Relaxed point defects in TaAuK2O4 (P4/mmm)

Each is one defect in a periodic cell, named by the atoms that it adds and removes. Nearby atoms may have rearranged, and its site needn't be the most stable one. Unless it was free, the lattice is the bulk crystal's, which may come from another functional.

Ta in place of one O atom (Au8K16O31Ta9, charge +4, atomic moments summing to 0.8 μB), loosely relaxed in r2SCAN:
64
Lattice="0 8.013 -7.8806 8.013 0 -7.8806 -8.013 0 -7.8806" pbc="T T T"
Au -0.626 7.57 -20.517
Au -3.717 7.889 -19.738
K 1.941 6.085 -17.843
K -1.921 6.067 -17.688
O 0.124 3.909 -17.625
O 6.037 8.002 -16.087
O 2.048 4.098 -15.753
O -3.987 6.063 -15.786
O 4.221 6.149 -15.793
Ta 3.942 4.006 -15.704
Ta -3.987 4.11 -15.717
O -1.989 4.063 -15.748
Ta 0.006 4.102 -15.687
O 0.018 6.047 -15.744
O -0.016 2.015 -15.582
Ta 6.002 6.525 -14.797
O 4.568 7.661 -13.87
O -4.033 4.081 -13.761
K 1.927 1.986 -13.695
K -2.023 2.199 -13.68
O 3.796 3.993 -13.727
O 0.058 4.079 -13.729
K -5.954 6.062 -13.702
K -1.978 6.078 -13.708
K 2.017 6.117 -13.711
K 5.999 4.771 -12.535
Au 3.962 0.127 -11.904
Au -4 4.078 -11.767
Au -7.562 3.824 -11.701
Au 3.544 3.857 -11.729
Au 0.023 4.127 -11.732
K -2.029 6.081 -10.203
K -1.924 2.007 -10.004
K 1.778 2.028 -9.952
O -3.992 0.038 -9.878
O 3.868 0.174 -9.937
K -5.802 2.042 -9.922
K 6.013 2.135 -9.926
K 2.049 6.051 -9.911
O 0.03 0.026 -9.808
O 3.888 3.916 -9.773
O -3.875 4.096 -9.766
O -0.104 4.197 -9.719
Ta -7.872 0.173 -8.09
Ta 3.867 0.181 -8.078
Ta -3.934 0.036 -7.914
O -2 0.027 -7.895
Ta -0.04 0.026 -7.949
O -3.893 2.089 -7.891
O -0.094 2.103 -7.89
O 1.995 4.121 -7.858
O -5.999 0.072 -7.832
O 2.027 0.056 -7.813
Ta 0.095 3.99 -7.77
O 4.061 2.025 -7.747
O -0.123 6.199 -7.674
O -1.97 4.508 -7.385
O -3.996 0.067 -5.974
O 0.001 0.078 -5.951
K -1.98 1.937 -5.879
K 2.112 1.962 -5.806
O 0.247 3.922 -5.812
Au 0.059 0.114 -4.017
O 0.148 0.118 -2.045

Ta in place of one O atom (Au8K16O31Ta9, charge -2, atomic moments summing to 0.8 μB), loosely relaxed in r2SCAN:
64
Lattice="0 8.013 -7.8806 8.013 0 -7.8806 -8.013 0 -7.8806" pbc="T T T"
Au 0.252 4.99 -19.556
Au 0.059 7.999 -19.65
K -2.018 5.991 -17.708
O -4.043 7.944 -17.702
O -0.019 7.972 -17.705
O 4.078 7.957 -17.685
K 2.108 6.114 -17.608
O -0.379 3.243 -17.351
O 1.977 3.944 -15.793
Ta -3.98 7.995 -15.784
O -2.066 8.001 -15.824
Ta -4.01 4.016 -15.728
O -4.063 6.03 -15.684
O -0.061 5.977 -15.745
O 4.001 5.994 -15.708
Ta 3.984 7.997 -15.713
Ta 0.024 4.035 -15.62
O -2.05 4.051 -15.624
Ta -7.952 7.95 -15.639
K 2.069 5.927 -13.861
O -4.041 3.934 -13.772
O 3.999 3.962 -13.794
K -5.935 6.015 -13.794
O 0.138 0.072 -13.741
K 2.07 1.999 -13.694
O 0.057 3.886 -13.727
K 6.005 5.962 -13.721
K -1.951 6.093 -13.68
K -2.018 1.937 -13.349
Au 4.049 0.032 -11.786
Au -4.054 4.028 -11.81
Au 0.028 3.986 -11.767
Au 4.043 3.967 -11.798
Au 3.855 7.967 -11.796
Au 0.867 7.501 -11.687
K -6.012 2.02 -9.886
K -2 1.977 -9.908
K 2.023 1.987 -9.858
K -1.905 6.09 -9.901
O 4.031 4.038 -9.813
O -4.049 4.065 -9.85
O 0.009 4.074 -9.836
K 2.085 5.839 -9.685
Ta 6.297 2.011 -8.533
O -0.031 1.997 -8.056
O 4.135 1.996 -7.983
O -2.057 4 -7.964
O 1.991 0.018 -7.851
O -6.065 0.119 -7.943
O -4.042 2.004 -7.941
Ta -3.991 4.008 -7.909
O -0.109 6.028 -7.875
Ta -0.006 0.005 -7.85
Ta -0.009 3.924 -7.84
O 1.977 3.968 -7.817
O 5.976 0.1 -7.581
K -2.157 1.992 -6.159
O -0.22 0.201 -6.012
O -0.187 3.755 -6.005
O -4.042 0.043 -5.9
O 3.895 0.055 -5.893
K 1.927 1.994 -5.86
K -0.763 2.043 -3.77
O -0.524 0.6 -1.615

Ta in place of one K atom (Au8K15O32Ta9, charge +4), loosely relaxed in r2SCAN:
64
Lattice="0 8.013 -7.8806 8.013 0 -7.8806 -8.013 0 -7.8806" pbc="T T T"
K -2.003 6.006 -17.852
K 2.003 6.056 -17.822
O -0.031 4.036 -17.739
O -3.969 7.974 -17.738
O -0.048 7.963 -17.704
O 4.056 7.965 -17.703
Ta -0.033 4.041 -15.866
Ta -3.972 7.975 -15.862
O 0.238 1.999 -15.826
O 2.005 3.789 -15.82
O 2.004 8.006 -15.758
O -1.942 3.957 -15.645
O 0.042 5.95 -15.646
O 3.97 5.951 -15.647
O -4.044 6.064 -15.645
Ta 2.005 2.001 -14.522
O 0.604 0.603 -13.775
O 0.604 3.4 -13.776
O 3.406 3.4 -13.773
O -4.005 4.008 -13.798
O 4.009 8.011 -13.798
K -1.942 2.004 -13.69
K 2.004 5.948 -13.693
K -2.001 6.008 -13.673
K 6.01 6.008 -13.674
K -6.009 6.068 -13.695
Au 0.259 0.257 -11.803
Au 3.749 0.255 -11.803
Au 0.257 3.748 -11.803
Au 3.752 3.746 -11.802
Au -4.003 4.013 -11.841
Au -0.006 8.006 -11.844
Au 4.013 8.005 -11.841
K -6.007 1.999 -10.115
K -2.002 6.006 -9.972
K -1.958 1.999 -9.941
K 5.965 2.003 -9.94
O -3.97 4.037 -9.858
K 2.006 5.96 -9.942
O -0.035 7.973 -9.861
K 2.005 1.999 -9.777
O -0.047 4.047 -9.822
O 4.056 4.047 -9.821
Ta -3.971 4.04 -7.985
Ta -0.032 7.973 -7.988
Ta 0.027 0.025 -7.862
Ta 3.984 0.025 -7.861
O -6.011 0.209 -7.943
O -4.242 2.001 -7.947
O -0.002 2 -7.878
O 4.011 2.001 -7.876
Ta 0.025 3.979 -7.862
O 2.005 4.008 -7.877
Ta 3.981 3.98 -7.86
O -2.062 0.042 -7.765
O 6.069 0.038 -7.766
O -2.059 3.961 -7.766
O 0.036 6.062 -7.767
O -0.001 -0.001 -5.919
O -4.604 0.596 -5.897
O -0.002 4.008 -5.918
K -2.063 2.002 -5.812
K 2.004 2.002 -5.838
Au -0.006 4.012 -3.961

Ta in place of one K atom (Au8K15O32Ta9, charge +3, atomic moments summing to 0.7 μB), loosely relaxed in r2SCAN:
64
Lattice="0 8.013 -7.8806 8.013 0 -7.8806 -8.013 0 -7.8806" pbc="T T T"
K -2.002 6.006 -17.835
K 2.002 6.049 -17.812
O -0.028 4.031 -17.732
O -3.974 7.979 -17.732
O -0.053 7.957 -17.706
O 4.06 7.959 -17.708
O 0.188 1.998 -15.813
O 2.007 3.826 -15.811
Ta -0.029 4.034 -15.841
Ta -3.976 7.98 -15.841
O 2.003 8.007 -15.768
O 3.982 5.962 -15.65
O -1.952 3.97 -15.648
O 0.032 5.957 -15.649
O -4.035 6.056 -15.648
Ta 2.003 2.001 -14.486
O 0.538 0.538 -13.789
O 0.542 3.463 -13.792
O 3.468 3.466 -13.788
O -4.011 4.003 -13.796
K -1.947 2.002 -13.703
K -2 6.006 -13.676
K 2.004 5.952 -13.705
K 6.011 6.008 -13.674
K -6.009 6.063 -13.706
Au 0.212 0.208 -11.823
Au 3.801 0.205 -11.826
Au 0.209 3.795 -11.824
Au 3.797 3.792 -11.822
Au -4.007 4.01 -11.835
Au -0.003 8.012 -11.837
Au 4.01 8.009 -11.836
K -6.007 2 -10.049
K -2.003 6.007 -9.96
K -1.962 1.999 -9.932
K 5.97 2.003 -9.93
O -3.972 4.034 -9.852
K 2.006 5.966 -9.932
O -0.032 7.977 -9.853
K 2.004 2 -9.831
O -0.051 4.052 -9.827
O 4.061 4.053 -9.824
Ta -3.98 4.03 -7.962
Ta -0.024 7.984 -7.963
Ta 0.026 0.024 -7.868
Ta 3.991 0.015 -7.867
O -6.011 0.172 -7.932
O -4.191 2.003 -7.932
O -0.001 2 -7.888
O 4.01 2.002 -7.887
Ta 0.018 3.987 -7.867
O 2.006 4.008 -7.887
Ta 3.982 3.979 -7.866
O -2.052 0.03 -7.768
O 6.057 0.025 -7.771
O -2.048 3.975 -7.77
O 0.026 6.052 -7.771
O 0.004 0.004 -5.917
O 4.001 0.005 -5.917
O -4.546 0.539 -5.912
K 2.005 2.001 -5.852
O 0.006 4.001 -5.917
K -2.057 2.002 -5.823
Au 0.002 4.006 -3.955

Ta in place of one Au atom (Au7K16O32Ta9, charge +4), loosely relaxed in r2SCAN:
64
Lattice="0 8.013 -7.8806 8.013 0 -7.8806 -8.013 0 -7.8806" pbc="T T T"
O 0.102 7.922 -21.143
Au 0.141 4.564 -19.704
Ta 0.821 7.197 -19.701
Au 3.464 7.843 -19.703
O 0.103 7.917 -18.254
O 0.033 4.116 -17.789
O 3.9 7.968 -17.788
K -2.095 6.011 -17.731
K 2.136 5.874 -17.427
O -1.987 3.998 -15.793
O -3.989 6.019 -15.802
O -0.019 6.064 -15.807
O -0.019 1.997 -15.731
Ta -0.007 4.03 -15.714
O 1.99 3.987 -15.723
O 4.023 6.019 -15.723
K -5.877 5.875 -14.1
K 1.996 2.088 -13.793
O -4 3.997 -13.814
O 4.017 3.994 -13.789
O -0.034 4.079 -13.8
K -2.08 5.994 -13.753
K 5.919 6.013 -13.795
K -2.008 2.01 -13.719
K 2.043 5.97 -13.71
O -4.115 7.973 -13.738
Au -4.04 4.03 -11.822
Au 4.019 3.988 -11.822
Au -0.031 4.086 -11.823
K -2.011 2.011 -9.924
K 5.973 2.037 -9.913
K -6 2.076 -9.893
K 1.997 2.087 -9.853
O 4.019 3.989 -9.854
K -2.08 5.993 -9.893
K 2.042 5.969 -9.932
O -4.077 0.03 -9.847
O -4.001 3.994 -9.829
O -0.032 4.075 -9.847
Ta -4.032 0.004 -7.934
O -1.998 0.016 -7.916
O 1.949 0.016 -7.922
O -4.001 1.983 -7.851
O -0.02 1.998 -7.914
O 4.014 1.983 -7.912
Ta -3.978 3.975 -7.854
O -1.987 3.998 -7.852
Ta -0.006 4.03 -7.933
O 1.99 3.987 -7.922
Ta 4.035 3.975 -7.908
O -6.064 0.015 -7.842
Ta 3.981 0.005 -7.83
O 6.015 0.016 -7.848
O -0.019 6.063 -7.839
Ta -0.014 0.012 -7.718
O -0.019 0.015 -5.882
O 3.938 0.034 -5.918
K -2.04 2.039 -5.853
K 2.015 2.076 -5.873
O 0.033 4.12 -5.858
Au -0.006 0.002 -3.941
Au 3.932 0.03 -3.942
O -0.017 0.009 -2.001
Ta -0.014 0.012 -0.165

Ta in place of one Au atom (Au7K16O32Ta9, charge +3, atomic moments summing to 0.7 μB), loosely relaxed in r2SCAN:
64
Lattice="0 8.013 -7.8806 8.013 0 -7.8806 -8.013 0 -7.8806" pbc="T T T"
O 0.006 8.009 -21.187
Au 0.161 4.447 -19.703
Ta 0.697 7.309 -19.7
Au 3.568 7.847 -19.703
O 0.008 8.005 -18.209
O 0.045 4.09 -17.749
K -2.08 6.008 -17.74
O 3.924 7.96 -17.747
K 2.13 5.881 -17.471
O -1.989 3.998 -15.787
O -3.992 6.012 -15.802
O -0.015 6.064 -15.807
O -0.017 1.993 -15.723
Ta -0.003 4.024 -15.732
O 1.998 3.99 -15.724
O 4.02 6.012 -15.723
K -5.883 5.883 -14.055
K 2.003 2.076 -13.786
O -3.999 3.998 -13.813
O 4.02 3.991 -13.789
O -0.028 4.079 -13.8
K -2.073 5.995 -13.752
K 5.933 6.009 -13.786
O -4.091 7.966 -13.778
K -2.009 2.007 -13.722
K 2.041 5.971 -13.725
Au -4.023 4.019 -11.822
Au 4.021 3.987 -11.822
Au -0.023 4.088 -11.823
K -2.011 2.007 -9.921
K 5.976 2.033 -9.912
K -5.999 2.07 -9.894
K 2.004 2.075 -9.86
O 4.023 3.985 -9.855
K -2.074 5.993 -9.893
K 2.041 5.97 -9.918
O -4.081 0.023 -9.845
O -3.999 3.994 -9.832
O -0.025 4.075 -9.846
Ta -4.026 0.001 -7.913
O -1.995 0.015 -7.922
O 1.947 0.013 -7.925
Ta 3.987 0.001 -7.851
O -4.001 1.986 -7.858
O -0.017 1.994 -7.922
O 4.014 1.986 -7.906
Ta -3.979 3.977 -7.858
O -1.989 3.998 -7.858
Ta -0.003 4.024 -7.914
O 1.998 3.99 -7.922
Ta 4.034 3.977 -7.905
O -6.066 0.013 -7.839
O 6.018 0.014 -7.841
O -0.015 6.064 -7.839
Ta -0.014 0.012 -7.737
O -0.02 0.018 -5.888
O 3.933 0.027 -5.919
K -2.036 2.034 -5.854
K 2.016 2.071 -5.872
O 0.044 4.095 -5.898
Au -0.006 0.001 -3.942
Au 3.924 0.023 -3.942
O -0.019 0.013 -1.995
Ta -0.014 0.011 -0.146

Au in place of one O atom (Au9K16O31Ta8, charge +3), loosely relaxed in r2SCAN:
64
Lattice="0 8.013 -7.8806 8.013 0 -7.8806 -8.013 0 -7.8806" pbc="T T T"
K -2 6.003 -17.802
K 2.032 6.025 -17.817
O 0.056 3.915 -17.697
O -4.01 7.977 -17.718
O 0.019 7.992 -17.721
O 4.025 8.009 -17.723
Au -1.708 1.999 -15.761
O 2.012 3.908 -15.762
O -1.935 4.002 -15.762
Ta 0.114 4.186 -15.761
O -3.991 6.005 -15.762
O 0.04 6.026 -15.76
O 4.017 6.016 -15.762
O -1.979 8.006 -15.762
O 1.996 7.988 -15.761
Ta 3.912 7.975 -15.762
O 0.056 0.087 -13.824
O 0.051 3.919 -13.824
O -3.992 4.014 -13.802
O 4.001 4.042 -13.808
O -4.013 7.981 -13.807
O 0.016 7.997 -13.802
K 2.087 2.003 -13.692
K -5.979 5.994 -13.707
K -2 6.003 -13.722
K 2.033 6.026 -13.707
K 6.016 6.016 -13.723
K -2.082 2.006 -12.998
Au 0.063 0.002 -11.826
Au -7.949 4.001 -11.815
Au 0.065 4.004 -11.826
Au -4.043 4.08 -11.814
Au 3.97 4.079 -11.831
Au -4.041 7.942 -11.83
Au 3.973 7.942 -11.815
K 5.927 2.006 -10.643
K -5.926 2.001 -9.952
K -2.008 2.003 -9.851
K 2.029 2.003 -9.932
K -1.998 6.016 -9.92
K 2.033 5.996 -9.935
O -4.009 4.037 -9.838
O 0.023 4.024 -9.84
O 4.021 4.011 -9.844
Ta -3.964 0.007 -7.882
O 6.082 0 -7.88
O -6.003 0.106 -7.882
Ta -0.013 0.057 -7.881
O -3.946 2.002 -7.882
O 0.016 2.003 -7.881
O 3.934 2.007 -7.883
Ta -3.962 3.998 -7.882
O -1.978 4.015 -7.881
Ta -0.009 3.951 -7.88
O 1.995 4.028 -7.881
Ta 3.912 4.044 -7.882
O 0.02 5.991 -7.88
Ta 0.114 7.831 -7.88
O 4.025 0.002 -5.922
K -2.009 2.004 -5.911
O 0.02 4.025 -5.92
K 2.03 2.003 -5.83
Au 0.061 0.003 -3.935
O 0.059 0.083 -1.937

Au in place of one O atom (Au9K16O31Ta8, charge -1), loosely relaxed in r2SCAN:
64
Lattice="0 8.013 -7.8806 8.013 0 -7.8806 -8.013 0 -7.8806" pbc="T T T"
Au 1.607 7.985 -19.476
K -1.983 6.066 -17.84
O -0.031 3.947 -17.719
O -4.079 8.01 -17.741
K 1.992 5.863 -17.629
O -2.044 4.029 -15.779
Ta -0.043 4.007 -15.75
O 1.964 3.969 -15.765
O -4.046 6.017 -15.797
O -0.023 5.981 -15.756
O 3.968 5.984 -15.773
Ta -0.017 8.01 -15.839
Ta 3.993 8.012 -15.794
O -0.056 1.982 -15.713
K 2.017 2.051 -13.811
K -2.21 2.184 -13.822
O -0.042 4.004 -13.792
O 3.944 3.953 -13.817
O -4.068 4.061 -13.817
K 5.807 5.831 -13.807
K -5.99 5.958 -13.829
K -2.002 6.034 -13.783
K 1.965 6.033 -13.788
Au -0.451 0.005 -13.094
Au -4.061 4.021 -11.84
Au -0.028 4.026 -11.817
Au 3.955 3.99 -11.84
Au 7.987 3.992 -11.817
K -1.986 1.946 -9.96
K -6.038 1.976 -9.884
K 5.978 2.028 -9.886
O -4.036 3.97 -9.868
O 3.975 4.037 -9.869
K -2.037 5.987 -9.89
K 1.975 6.035 -9.885
O -0.171 0.005 -9.786
O 4.185 0.002 -9.823
K 1.983 2.131 -9.769
O -0.034 4.062 -9.84
O 1.987 0 -7.952
Ta -0.057 8.012 -7.952
Ta -4.001 0 -7.87
O -2.046 0 -7.898
O 5.98 0.004 -7.883
O -4.044 1.997 -7.919
O -0.022 2.033 -7.874
O 3.963 2.03 -7.893
Ta -4.045 3.974 -7.908
O -2.043 3.987 -7.896
Ta -0.043 4.002 -7.87
O 1.963 4.041 -7.892
Ta 3.967 4.035 -7.91
O -6.088 0.003 -7.801
O -0.058 6.034 -7.833
O -3.887 0.008 -5.96
O -0.006 0 -5.921
O 3.947 0.003 -5.941
K -1.997 1.982 -5.906
K 1.965 1.98 -5.908
O -0.039 4.017 -5.912
Au -3.76 0.01 -3.953
Au -0.051 -0.001 -3.964
Au 3.983 0.001 -3.963
O -0.044 -0.001 -1.973

Au in place of one K atom (Au9K15O32Ta8, charge +2), loosely relaxed in r2SCAN:
64
Lattice="0 8.013 -7.8806 8.013 0 -7.8806 -8.013 0 -7.8806" pbc="T T T"
O -0.084 7.933 -21.677
Au -0.015 4.022 -19.691
Au -3.991 7.998 -19.69
Au -0.003 8.007 -19.704
K -2.004 6.01 -17.837
K 2.002 6.011 -17.793
O 0.029 3.976 -17.695
O -2.024 4.002 -15.782
O -4.012 5.989 -15.783
O 0.005 6.031 -15.783
O 4.006 6.03 -15.783
Ta -0.125 4.132 -15.729
Ta 4.13 4.13 -15.728
Ta -3.881 7.888 -15.728
Ta 7.891 7.891 -15.728
O 0.015 2.006 -15.627
O 2.002 3.992 -15.631
Au 2.003 2.003 -15.388
O -3.997 4.02 -13.795
O -0.083 4.093 -13.797
O 4.085 4.089 -13.797
O -3.923 7.932 -13.796
O -0.011 8.005 -13.795
O 4.016 8.005 -13.796
K -1.983 2.005 -13.695
K -6.008 6.03 -13.696
K -2.003 6.01 -13.672
K 2.003 5.992 -13.695
K 6.01 6.009 -13.673
Au -3.994 4.022 -11.809
Au -0.003 4.013 -11.824
Au 4.011 4.011 -11.823
Au -4.001 8.008 -11.823
Au -0.013 8 -11.809
K -6.009 2.003 -10.395
K 2.004 2.003 -10.044
K -2.003 6.01 -9.957
K -2.003 2.002 -9.913
K 6.009 2.004 -9.913
K 2.004 6.01 -9.913
O -4.035 0.027 -9.812
O 0.021 0.017 -9.836
O 3.989 0.017 -9.836
O -4.037 3.974 -9.812
O 0.021 3.985 -9.837
O 3.989 3.985 -9.837
O -1.982 0.006 -7.902
Ta 0.04 0.04 -7.884
O 2.004 0.001 -7.864
Ta 3.968 0.04 -7.883
O 5.99 0.003 -7.903
O 0.002 2.004 -7.864
O 4.005 2.004 -7.864
O -1.982 4.006 -7.903
Ta 0.04 3.968 -7.885
O 2.004 4.005 -7.865
Ta 3.967 3.967 -7.883
O 0.002 5.99 -7.904
O -6.007 0.015 -7.746
O -4.021 2.002 -7.748
K 2.004 2.004 -5.866
O -0.011 4.02 -5.916
K -2.022 2.003 -5.816
O 0.032 0.031 -1.932

Au in place of one K atom (Au9K15O32Ta8, charge +1, atomic moments summing to 0.9 μB), loosely relaxed in r2SCAN:
64
Lattice="0 8.013 -7.8806 8.013 0 -7.8806 -8.013 0 -7.8806" pbc="T T T"
O -0.058 7.958 -21.684
Au -0.002 4.011 -19.699
K -2.003 6.01 -17.814
K 2.002 6.011 -17.778
O 0.023 3.982 -17.713
O -2.019 4.022 -15.787
O -3.991 5.994 -15.787
O -0.014 6.026 -15.787
O 4.022 6.024 -15.787
O -1.987 7.999 -15.786
O 2.004 8.009 -15.753
O 5.996 7.998 -15.787
O -0.066 2.008 -15.688
Ta -0.079 4.086 -15.744
O 1.999 4.073 -15.688
Ta 4.086 4.086 -15.744
O -6.005 7.947 -15.688
Ta -3.927 7.934 -15.744
Ta 7.934 7.934 -15.744
Au 2.003 2.004 -14.968
O -4 4.017 -13.8
O -0.062 4.071 -13.803
O 4.063 4.066 -13.803
O -3.946 7.955 -13.802
O -0.009 8.007 -13.8
O 4.014 8.007 -13.8
K -1.993 2.004 -13.728
K -6.008 6.021 -13.728
K -2.003 6.01 -13.72
K 2.003 6.001 -13.726
K 6.01 6.01 -13.718
Au -4.006 0.001 -11.818
Au 0.009 0.007 -11.832
Au -4.007 4.009 -11.818
Au 0.005 4.003 -11.832
Au 4.001 3.999 -11.832
K -6.008 2.001 -10.114
K 2.004 2.003 -9.995
K -2.002 2.002 -9.898
K 6.008 2.004 -9.898
K -2.003 6.009 -9.934
K 2.004 6.008 -9.898
O -4.028 0.02 -9.832
O 0.023 0.019 -9.849
O 3.989 0.017 -9.848
O -4.032 3.979 -9.83
O 0.021 3.985 -9.848
O 3.988 3.983 -9.849
Ta 0.023 0.023 -7.89
Ta 3.983 0.024 -7.89
O -0.004 2.004 -7.873
O 4.011 2.003 -7.872
O -1.989 4.022 -7.906
Ta 0.024 3.983 -7.891
O 2.003 4.01 -7.873
Ta 3.984 3.984 -7.89
O -0.015 5.996 -7.907
O -3.941 1.999 -7.807
K 2.003 2.004 -5.876
O -0.01 4.018 -5.92
K -2.013 2.003 -5.848
Au -4.01 0.004 -3.951
Au -0.001 0 -3.937
O 0.027 0.024 -1.95

One O vacancy (Au18K36O71Ta18, charge +2), loosely relaxed in r2SCAN:
143
Lattice="0 12.0194 -7.8806 12.0194 0 -7.8806 -12.0194 0 -7.8806" pbc="T T T"
Au 0.001 8.013 -19.701
Au -4.015 12.013 -19.7
Au 4.014 12.012 -19.7
K -2.031 6.035 -17.791
K 2.031 6.035 -17.791
K -6.012 10.012 -17.763
K -2.018 10.039 -17.779
K 2.019 10.039 -17.779
K 6.013 10.012 -17.763
O 0 3.884 -17.687
O -4.003 8.012 -17.724
O 0.001 8.035 -17.722
O 4.006 8.012 -17.724
O -8.026 12.01 -17.724
O -4.017 12.017 -17.723
O 4.02 12.017 -17.723
O 8.028 12.01 -17.724
O -1.941 3.889 -15.76
O 1.94 3.889 -15.761
Ta -0.001 4.216 -15.761
O -3.953 6.001 -15.761
O -0.001 6.044 -15.76
O 3.953 6.001 -15.761
O -6.01 8.013 -15.761
Ta -4.007 8.021 -15.761
O -1.99 8.025 -15.761
O 1.989 8.025 -15.761
Ta 4.007 8.021 -15.761
O 6.009 8.013 -15.761
Ta 0 8.133 -15.761
O -8.066 10.026 -15.761
O -4.003 10.017 -15.761
O 0 10.048 -15.762
O 4.002 10.017 -15.761
O 8.065 10.026 -15.761
O -6.027 12.014 -15.761
O 6.026 12.014 -15.761
O -0.001 0.127 -13.835
O -0.001 3.884 -13.834
O -3.994 4.016 -13.798
O 3.99 4.016 -13.798
K -6.008 6.015 -13.759
K 6.006 6.015 -13.759
O -8.017 8.015 -13.798
O -4.007 8.014 -13.798
O -0.002 8.038 -13.8
O 4.002 8.014 -13.798
O 8.013 8.015 -13.798
K -6.013 10.012 -13.759
K 6.011 10.012 -13.759
O -8.029 12.012 -13.798
O 8.025 12.013 -13.798
K -2.079 2.004 -13.714
K 2.077 2.004 -13.714
K -2.032 6.034 -13.73
K 2.03 6.034 -13.73
K -9.989 9.992 -13.731
K -2.02 10.039 -13.743
K 2.018 10.039 -13.743
K 9.988 9.992 -13.731
Au 0 0.074 -11.838
Au 0 3.935 -11.837
Au -8.005 4.015 -11.822
Au -4.015 4.014 -11.819
Au 4.014 4.014 -11.82
Au 8.005 4.014 -11.822
Au -8.009 8.013 -11.821
Au -4.011 8.014 -11.821
Au 0.001 8.013 -11.821
Au 4.01 8.013 -11.821
Au 8.008 8.013 -11.821
Au -4.015 12.013 -11.822
Au 4.014 12.012 -11.822
O 0.001 0.023 -9.855
K -9.941 2.004 -9.928
K -6.009 2.004 -9.887
K -2.029 2.004 -9.886
K 2.03 2.004 -9.886
K 6.009 2.004 -9.887
K 9.941 2.004 -9.928
O 0.001 3.983 -9.854
K -6.012 6.015 -9.882
K -2.018 5.988 -9.898
K 2.019 5.988 -9.898
K 6.013 6.015 -9.882
K -2.03 9.993 -9.911
K 2.031 9.993 -9.911
O -8.026 4.014 -9.843
O -4.017 4.007 -9.843
O 4.02 4.007 -9.843
O 8.029 4.015 -9.843
O -4.003 8.012 -9.843
O 0.002 7.988 -9.841
O 4.006 8.012 -9.844
Ta -7.998 0.004 -7.881
Ta -4.008 0.001 -7.88
O -2.002 0.009 -7.881
Ta 0 0.034 -7.881
O 2.001 0.009 -7.881
Ta 4.007 0.001 -7.881
Ta 7.998 0.004 -7.88
O -10.079 0.116 -7.881
O 10.078 0.116 -7.88
O -8.007 2.003 -7.88
O -4.018 2.004 -7.88
O 0 2.004 -7.88
O 4.017 2.004 -7.88
O 8.005 2.004 -7.88
Ta -7.999 4.003 -7.88
O -6.027 4.012 -7.88
Ta -4.008 4.006 -7.88
O -2.002 3.999 -7.88
Ta 0 3.974 -7.88
O 2.001 3.999 -7.88
Ta 4.007 4.006 -7.88
O 6.027 4.013 -7.88
Ta 7.998 4.003 -7.88
O -4.003 6.01 -7.88
O 0 5.979 -7.88
O 4.002 6.01 -7.88
Ta 0 7.894 -7.88
Ta -4.008 8.006 -7.88
O -1.99 8.001 -7.88
O 1.989 8.002 -7.881
Ta 4.007 8.006 -7.881
O -0.001 9.983 -7.881
Ta 0 11.811 -7.881
O -4.021 0 -5.918
O -0.002 0.024 -5.906
O 4.016 0 -5.918
K -6.01 2.003 -5.873
K -2.03 2.004 -5.875
K 2.028 2.003 -5.875
K 6.008 2.003 -5.874
O -4.021 4.01 -5.918
O -0.002 3.985 -5.906
O 4.016 4.01 -5.918
K -2.02 5.988 -5.862
K 2.018 5.987 -5.862
O -0.002 7.991 -5.92
Au -0.001 0.074 -3.923
Au -0.001 3.935 -3.923
O 0 0.126 -1.926
